Relaxed structures from a DFT study of an O vacancy near the interface of HfO2/SiO2 on Si(001)

They can include metastable forms and reference structures, such as a clean host or a free molecule. Learned potentials proposed many of the starting structures, and made any amorphous part.

A periodic cell (H8Hf66O259Si244, charge +1, net moment 1 μB), relaxed in HSE06:
577
Lattice="10.8885 10.8885 0 -10.8885 10.8885 0 1.0762 -0.3654 37.9438" pbc="T T T"
O 2.855 13.586 0.148
O -2.58 8.08 0.204
O -8.038 13.597 0.153
O -2.568 18.994 0.205
Si -1.442 9.236 0.282
Si -6.863 14.719 0.303
Si 4.027 14.716 0.294
Si -1.422 20.144 0.272
Si 1.591 1.711 0.429
Si 1.954 6.991 0.44
Si 4.047 9.303 0.393
Si -6.786 9.374 0.432
Si 1.594 12.593 0.421
Si 2.006 17.926 0.377
Si -3.704 6.949 0.511
Si -3.677 17.847 0.502
Si -1.72 3.556 0.623
Si -3.385 12.669 0.586
Si 7.499 12.666 0.577
Si -1.712 14.442 0.622
Si 0.244 19.019 1.549
Si 0.219 8.128 1.584
Si -8.064 10.926 1.627
Si 2.815 10.894 1.601
Si 5.614 8.163 1.728
Si -2.417 10.883 1.722
Si 8.473 10.887 1.716
Si 5.664 13.643 1.663
Si -5.221 13.651 1.669
Si 3.021 16.329 1.718
Si -2.593 5.363 1.809
Si 3.028 5.427 1.756
Si -5.264 8.177 1.757
Si -2.575 16.258 1.804
Si 0.094 2.744 1.858
Si 0.101 13.63 1.855
Si -1.124 6.767 3.016
Si -9.365 9.518 3.001
Si 1.519 9.516 3.01
Si 7.014 9.55 3.031
Si -6.624 12.25 2.984
Si 4.26 12.228 2.963
Si -1.102 17.667 2.997
Si 1.547 4.13 3.085
Si -6.556 6.781 3.129
Si 4.343 6.782 3.138
Si -3.864 9.552 3.055
Si 1.554 15.028 3.066
Si -1.114 1.274 3.192
Si -3.977 4.083 3.163
Si -1.109 12.162 3.19
Si -3.966 14.983 3.159
Si -2.547 2.69 4.436
Si 0.203 5.468 4.449
Si -2.497 8.147 4.38
Si -7.983 8.174 4.385
Si 2.907 8.173 4.389
Si -5.265 10.9 4.387
Si 5.621 10.894 4.377
Si -7.967 13.605 4.386
Si -2.543 13.58 4.432
Si 2.922 13.6 4.364
Si 0.21 16.36 4.438
Si -2.496 19.036 4.358
Si -5.255 5.448 4.536
Si -10.639 10.819 4.493
Si 0.248 10.822 4.5
Si -5.245 16.337 4.542
Si -1.166 4.072 5.774
Si 4.246 4.065 5.802
Si -3.843 6.817 5.806
Si 1.561 6.829 5.779
Si -6.61 9.527 5.758
Si -1.16 9.481 5.795
Si 4.279 9.527 5.759
Si -9.291 12.24 5.788
Si -3.912 12.238 5.776
Si 1.601 12.245 5.784
Si 6.972 12.232 5.772
Si 4.242 14.946 5.792
Si -1.161 14.964 5.767
Si -3.833 17.71 5.801
Si 1.562 17.717 5.776
Si -1.164 20.369 5.784
Si 0.207 2.712 7.129
Si 2.905 5.458 7.131
Si -5.236 8.177 7.134
Si 5.657 8.177 7.132
Si -2.531 10.873 7.108
Si 8.356 10.87 7.104
Si -5.255 13.604 7.135
Si 0.209 13.604 7.125
Si 5.63 13.601 7.13
Si 2.904 16.342 7.125
Si -2.504 5.433 7.161
Si 0.201 8.145 7.162
Si -7.943 10.889 7.157
Si 2.947 10.893 7.155
Si -2.498 16.323 7.158
Si 0.197 19.032 7.155
Si -1.18 1.346 8.466
Si -3.898 4.067 8.488
Si 1.555 4.101 8.482
Si -6.602 6.793 8.481
Si -1.151 6.794 8.53
Si 4.29 6.797 8.483
Si -9.326 9.514 8.489
Si -3.867 9.535 8.493
Si 1.566 9.517 8.491
Si 7.022 9.534 8.494
Si -1.177 12.238 8.466
Si -6.579 12.254 8.516
Si 4.309 12.254 8.516
Si -3.893 14.959 8.489
Si 1.555 14.991 8.482
Si -1.149 17.682 8.529
Si 2.95 2.773 9.827
Si -7.943 8.167 9.847
Si 2.949 8.171 9.848
Si 0.165 10.858 9.818
Si 11.051 10.856 9.817
Si -2.544 13.585 9.844
Si 8.342 13.583 9.843
Si 2.949 13.662 9.827
Si -5.246 5.434 9.85
Si 0.207 5.431 9.876
Si 5.645 5.435 9.851
Si -2.526 8.168 9.867
Si 8.362 8.166 9.868
Si -5.198 10.901 9.861
Si 5.69 10.901 9.86
Si 0.207 16.32 9.877
Si 1.558 1.367 11.057
Si 1.558 12.257 11.06
Si -1.207 4.074 11.18
Si -3.907 6.808 11.204
Si 1.582 6.812 11.205
Si 6.983 6.807 11.207
Si -6.538 9.521 11.184
Si 4.352 9.524 11.187
Si -1.207 14.964 11.184
Si 1.581 17.699 11.208
Si 4.312 4.096 11.258
Si -1.187 9.53 11.252
Si 9.701 9.528 11.253
Si -3.865 12.237 11.275
Si 7.023 12.237 11.276
Si 4.31 14.984 11.259
Si 0.171 2.645 12.414
Si -7.924 10.964 12.386
Si 2.965 10.966 12.389
Si 0.171 13.534 12.418
Si -2.552 5.459 12.553
Si 2.964 5.51 12.591
Si -5.21 8.172 12.62
Si 0.218 8.168 12.563
Si 5.68 8.174 12.62
Si -5.214 13.611 12.644
Si 5.673 13.611 12.643
Si -2.553 16.345 12.558
Si 2.963 16.398 12.595
Si 0.217 19.055 12.566
Si -2.56 10.842 12.684
Si 8.329 10.842 12.685
Si 1.527 4.037 13.685
Si -9.223 9.598 13.73
Si 1.665 9.599 13.73
Si 1.527 14.924 13.69
Si -1.161 6.812 13.909
Si -6.613 12.195 13.911
Si -1.104 12.204 13.911
Si 4.276 12.197 13.914
Si 9.786 12.205 13.909
Si -1.162 17.699 13.914
Si -6.638 6.916 14.037
Si 4.25 6.917 14.035
Si -3.879 15.007 14.007
Si 7.01 15.009 14
Si -3.887 9.472 14.135
Si 7.002 9.473 14.137
Si 2.619 2.516 15.045
Si 0.044 5.177 15.041
Si 2.619 13.404 15.05
Si 0.042 16.063 15.046
Si 0.562 0.184 15.146
Si 0.562 11.072 15.147
Si -2.164 2.971 15.156
Si -7.609 8.774 15.202
Si 3.279 8.774 15.202
Si -5.792 10.398 15.213
Si 5.096 10.397 15.215
Si -2.165 13.853 15.165
Si -5.031 5.763 15.296
Si 5.855 5.765 15.296
Si -2.648 7.841 15.448
Si 8.24 7.841 15.451
O 1.562 1.395 15.586
O -1.05 4.083 15.644
O 1.562 12.282 15.589
O -1.051 14.968 15.649
O -3.824 6.759 15.754
O 7.063 6.76 15.755
H 0.829 5.8 16.129
H 0.827 16.686 16.134
O 3.046 3.335 16.382
O 3.046 14.22 16.389
O -2.72 13.088 16.498
O 8.163 13.098 16.488
O 0.322 21.142 16.55
O 0.322 10.252 16.551
H -5.513 10.825 16.614
H 5.375 10.824 16.616
O 5.123 5.402 16.706
O 2.501 8.66 16.675
O 5.133 16.278 16.706
O 2.501 19.549 16.675
O -1.975 8.101 16.935
O -1.977 18.989 16.939
Si 1.295 9.37 17.519
Si 1.295 20.258 17.518
Si 2.585 3.394 17.928
Si 2.585 14.284 17.935
O -4.416 14.439 17.898
O 6.469 14.425 17.92
O -0.847 5.933 17.98
Si -3.026 13.617 17.991
Si 7.866 13.614 17.987
O -0.849 16.821 17.983
O 1.068 3.998 18.063
Si 5.311 4.649 18.109
O 1.068 14.887 18.067
Si 5.314 15.534 18.115
Si -1.093 7.521 18.175
O 0.344 8.26 18.208
Si -1.092 18.41 18.177
O 0.344 19.147 18.206
O -1.666 3.494 18.473
O -8.224 12.8 18.541
O -1.668 14.383 18.477
O 3.823 4.214 18.612
Si -0.387 4.511 18.624
O 2.663 12.803 18.553
O 3.823 15.106 18.616
Si -0.388 15.399 18.626
O -8.919 10.27 18.683
O 1.971 10.271 18.682
O 7.497 12.381 18.937
O -3.416 12.404 18.959
O -4.948 5.576 19.287
O 5.934 5.574 19.288
Si -8.825 11.665 19.497
Si 2.062 11.663 19.503
O -1.861 7.764 19.616
O -1.856 18.656 19.62
O 0.561 1.285 19.872
O 0.559 12.166 19.88
O -4.224 10.097 19.972
O 6.677 10.089 19.964
O -0.176 4.747 20.199
Si 7.544 11.448 20.234
Si -3.355 11.454 20.245
O -0.178 15.635 20.201
O -1.765 11.156 20.451
O 9.131 11.156 20.465
Si -4.508 5.205 20.8
O -7.96 11.511 20.849
Si -4.518 16.087 20.8
O 2.926 11.504 20.855
Si -0.489 1.051 21.048
Si -0.499 11.933 21.047
O -3.067 4.558 21.096
O -3.075 15.445 21.096
Si -1.684 8.005 21.21
Si -1.687 18.892 21.215
Hf -4.888 8.815 21.288
Hf 6 8.812 21.277
O -5.616 15.062 21.443
O 5.276 15.072 21.44
O -4.518 6.677 21.501
O 6.358 6.672 21.502
O -0.526 8.963 21.61
O -3.817 12.122 21.634
O 7.065 12.129 21.61
O -0.541 19.858 21.631
O 3.255 5.787 21.68
O 3.249 16.68 21.674
Hf -1.169 4.489 21.812
Hf -1.178 15.37 21.809
O -0.846 2.435 21.893
O -6.733 8.26 21.886
O 4.159 8.257 21.915
O -0.856 13.318 21.891
O -3.032 8.571 22.027
O 7.844 8.564 22.025
O -1.564 6.595 22.065
O -1.569 17.479 22.064
O 2.84 3.182 22.176
Si 3.885 4.393 22.202
O 1.563 7.73 22.157
O 2.845 14.072 22.174
Si 3.886 15.289 22.194
O 1.56 18.627 22.152
O 0.182 0.31 22.327
O 0.157 11.189 22.332
Si 3.019 7.212 22.384
Si 3.019 18.11 22.372
O -5.459 10.277 22.576
O 5.423 10.281 22.555
Hf -7.761 11.958 22.757
Hf 3.13 11.955 22.762
Hf 0.701 9.261 23.125
O 0.385 15.716 23.141
Hf 0.704 20.158 23.127
O 0.388 4.831 23.153
Hf -3.308 6.658 23.314
O -8.284 9.995 23.282
O 2.596 9.991 23.281
Hf -3.317 17.531 23.309
Hf -4.311 11.764 23.517
Hf 6.577 11.771 23.492
O -6.006 12.844 23.566
O 4.891 12.856 23.56
O 1.592 1.852 23.735
O 1.583 12.738 23.717
O -4.417 5.036 23.83
O -4.424 15.913 23.839
Hf -0.445 1.578 23.939
O 3.842 4.619 23.86
O -2.032 4.894 23.949
Hf -0.453 12.46 23.938
O 3.842 15.516 23.851
O -2.037 15.777 23.944
O -5.005 7.633 24.044
O -2.482 12.9 24.007
O 8.407 12.902 23.994
O 3.35 18.13 24.046
O 3.348 7.229 24.056
O 5.883 7.623 24.054
Hf -6.439 9.223 24.123
Hf 4.454 9.213 24.104
Hf 1.842 3.861 24.182
Hf 1.843 14.748 24.166
Hf -0.463 6.064 24.727
O 0.575 7.859 24.662
O -0.249 10.646 24.738
O 10.648 10.65 24.73
Hf -0.461 16.95 24.708
O 0.573 18.751 24.66
O -2.163 7.466 24.78
O -2.16 18.351 24.762
O -4.666 10.185 24.897
O 6.226 10.187 24.864
Hf 5.041 5.941 25.001
Hf -3.385 14.522 25.022
Hf 7.507 14.527 25.009
Hf 5.042 16.838 24.986
O -7.174 11.247 25.083
O 3.714 11.258 25.057
O 0.115 3.092 25.265
O 0.113 13.981 25.256
O 1.374 16.403 25.445
O 1.373 5.515 25.463
O -4.319 12.599 25.523
O 6.578 12.591 25.517
Hf -6.357 13.105 25.698
Hf 4.536 13.116 25.69
O 2.711 3.044 25.91
O 2.712 13.924 25.887
O 5.589 14.925 25.936
Hf 2.158 7.347 26.01
O -7.177 8.802 26.027
O 3.709 8.807 26.013
O -5.302 14.924 25.958
Hf 2.157 18.237 26.001
O -4.194 6.305 26.334
O 6.702 6.299 26.335
O 3.756 6.057 26.526
O -2.273 9.795 26.525
O 8.626 9.799 26.5
O 3.753 16.94 26.505
O -1.102 6.031 26.608
O -1.102 16.912 26.591
Hf 6.861 10.706 26.701
Hf -2.586 7.609 26.777
Hf 8.319 7.602 26.752
Hf -0.356 10.461 26.787
Hf 10.543 10.463 26.783
Hf -4.055 10.677 26.752
O 1.464 0.807 26.87
O -2.904 3.782 26.911
O 1.28 9.152 26.87
Hf -7.861 10.5 26.915
Hf 3.024 10.512 26.878
O 1.455 11.696 26.859
O -2.901 14.669 26.922
O 1.289 20.043 26.872
O -0.956 1.486 27.049
O -0.954 12.375 27.059
Hf 0.933 13.634 27.145
Hf 0.942 2.745 27.163
O 4.689 11.829 27.341
O -6.198 11.835 27.357
O 6.508 8.875 27.505
O -4.381 8.862 27.568
Hf -4.378 4.954 27.892
Hf -4.374 15.832 27.899
O -0.912 7.957 28.031
O -0.908 18.848 28.007
O 1.946 6.938 28.076
O 1.939 17.82 28.06
O -0.504 3.944 28.206
O -3.629 12.06 28.186
O 7.254 12.056 28.18
O -0.499 14.828 28.209
O 2.232 3.836 28.346
O 2.237 14.709 28.312
Hf -2.015 13.414 28.39
Hf 8.874 13.418 28.378
Hf 3.385 5.508 28.511
O -2.863 6.198 28.549
O -5.986 14.625 28.51
O 4.905 14.606 28.475
Hf 3.375 16.397 28.487
O -2.86 17.095 28.544
Hf -0.932 5.887 28.747
Hf -0.929 16.778 28.735
O -5.675 6.434 28.844
O 5.226 6.452 28.843
O -8.112 9.743 28.881
O 2.768 9.763 28.85
O -0.262 10.35 28.884
O 10.625 10.355 28.867
Hf 0.831 8.533 28.974
Hf 0.834 19.427 28.972
Hf -5.297 12.798 29.208
Hf 5.599 12.818 29.185
Hf 5.801 8.391 29.296
O 0.926 1.902 29.371
Hf -5.122 8.369 29.393
O 0.936 12.775 29.389
O -3.591 14.376 29.423
O 7.294 14.378 29.408
O -5.486 10.523 29.658
O 5.382 10.49 29.663
O -7.163 12.431 29.91
O 3.724 12.428 29.884
O 0.177 6.964 30.125
O 0.175 17.849 30.104
Hf 2.357 3.002 30.209
Hf 2.359 13.912 30.194
O 7.388 8.292 30.321
O -1.614 12.774 30.277
O 9.267 12.786 30.267
O 2.897 5.179 30.416
O -3.517 8.231 30.387
O 2.888 16.027 30.372
Hf -7.281 10.397 30.531
Hf 3.566 10.443 30.479
Hf 0.002 11.396 30.586
Hf 10.89 11.395 30.582
O -1.343 4.668 30.77
O 4.359 8.449 30.796
O -1.357 15.552 30.773
O -6.47 8.517 30.903
O 0.949 9.363 30.893
O 0.902 20.268 30.883
O 5.852 13.402 31.237
O -5.032 13.391 31.26
Hf -2.96 14.144 31.411
Hf 7.926 14.146 31.398
O 1.934 0.87 31.61
O 1.987 11.69 31.625
O 1.073 3.712 31.682
O 1.067 14.589 31.664
Si 7.732 8.438 31.888
Si -0.305 4.512 31.983
Si -3.186 8.422 31.953
Si -0.302 15.397 31.976
O 3.528 3.435 32.069
O -3.818 4.935 32.093
Hf 0.256 7.885 32.145
O 3.514 14.291 32.051
O -3.861 15.811 32.112
Hf 0.283 18.77 32.139
O -1.717 7.874 32.203
O -1.719 18.742 32.17
O -3.43 9.963 32.34
O 7.453 9.961 32.32
O -1.005 10.969 32.279
O 9.864 10.988 32.264
O 2.399 18.127 32.263
O 2.436 7.239 32.373
Hf 2.504 5.197 32.485
Si -6.058 13.503 32.526
Si 4.835 13.509 32.512
Hf 2.528 16.099 32.463
O 0.369 5.835 32.616
O -3.054 12.603 32.631
O 7.812 12.609 32.626
O 0.36 16.717 32.611
O 6.492 7.595 32.657
Hf 4.181 7.991 32.67
O -7.683 9.86 32.704
O -4.381 7.594 32.771
O 3.312 9.825 32.753
Si -2.471 11.142 32.935
Si 8.402 11.149 32.925
O -6.659 12.032 32.882
O 4.275 12.024 32.885
O 4.718 16.855 32.925
Hf -6.828 7.979 32.964
Si -8.162 11.378 33.001
Si 2.789 11.353 33.017
O -1.103 3.605 33.095
Si -4.526 5.943 33.1
O 4.733 6.027 33.101
Si 6.395 5.962 33.129
O -1.105 14.49 33.089
O -5.467 14.203 33.872
O 5.423 14.213 33.856
O 0.293 19.621 33.928
O 0.307 8.645 33.979
O 1.9 0.79 34.316
O 1.947 11.64 34.324
O 2.448 16.112 34.419
O 2.384 5.133 34.465
O -3.753 5.826 34.528
O 7.223 5.915 34.514
O 8.25 10.958 34.543
O -2.613 10.97 34.556
Si -0.894 14.323 34.748
Si -0.914 3.437 34.758
O 3.442 18.517 34.818
O 0.609 2.884 35.112
O 0.625 13.746 35.081
O -1.711 7.462 35.247
O 3.477 2.517 35.346
O -1.301 4.906 35.299
O -2.098 13.405 35.266
O 3.481 13.411 35.331
O 8.786 13.384 35.26
O -1.239 15.801 35.293
O -1.602 18.361 35.261
Si -0.209 8.097 35.396
Si -5.787 13.669 35.397
Si 5.105 13.677 35.382
Si 2.464 17.359 35.444
Si -0.114 19.046 35.372
Si 1.943 1.943 35.467
Si -2.461 6.044 35.497
O -4.686 12.458 35.524
O 6.192 12.453 35.506
Si 1.958 12.82 35.455
Si -2.369 16.962 35.497
Si 2.261 6.284 35.571
Si -3.073 12.138 35.573
Si 7.802 12.125 35.566
O 0.964 17.899 35.72
O 0.779 6.868 35.799
O -0.1 9.178 36.624
O -5.47 14.674 36.641
O 5.427 14.666 36.634
O -0.074 20.111 36.622
O 1.862 1.24 36.919
O 1.869 12.122 36.909
O 2.874 16.785 36.905
O 2.701 5.749 37.032
O -3.065 5.978 36.997
O -3.011 16.877 36.979
H 5.753 9.501 37.11
O -2.737 11.68 37.071
O 8.133 11.67 37.066
H -0.176 3.62 37.234
H -5.061 9.581 37.166
H -0.168 14.491 37.227
O 4.043 7.795 37.835
O -6.794 7.88 37.899
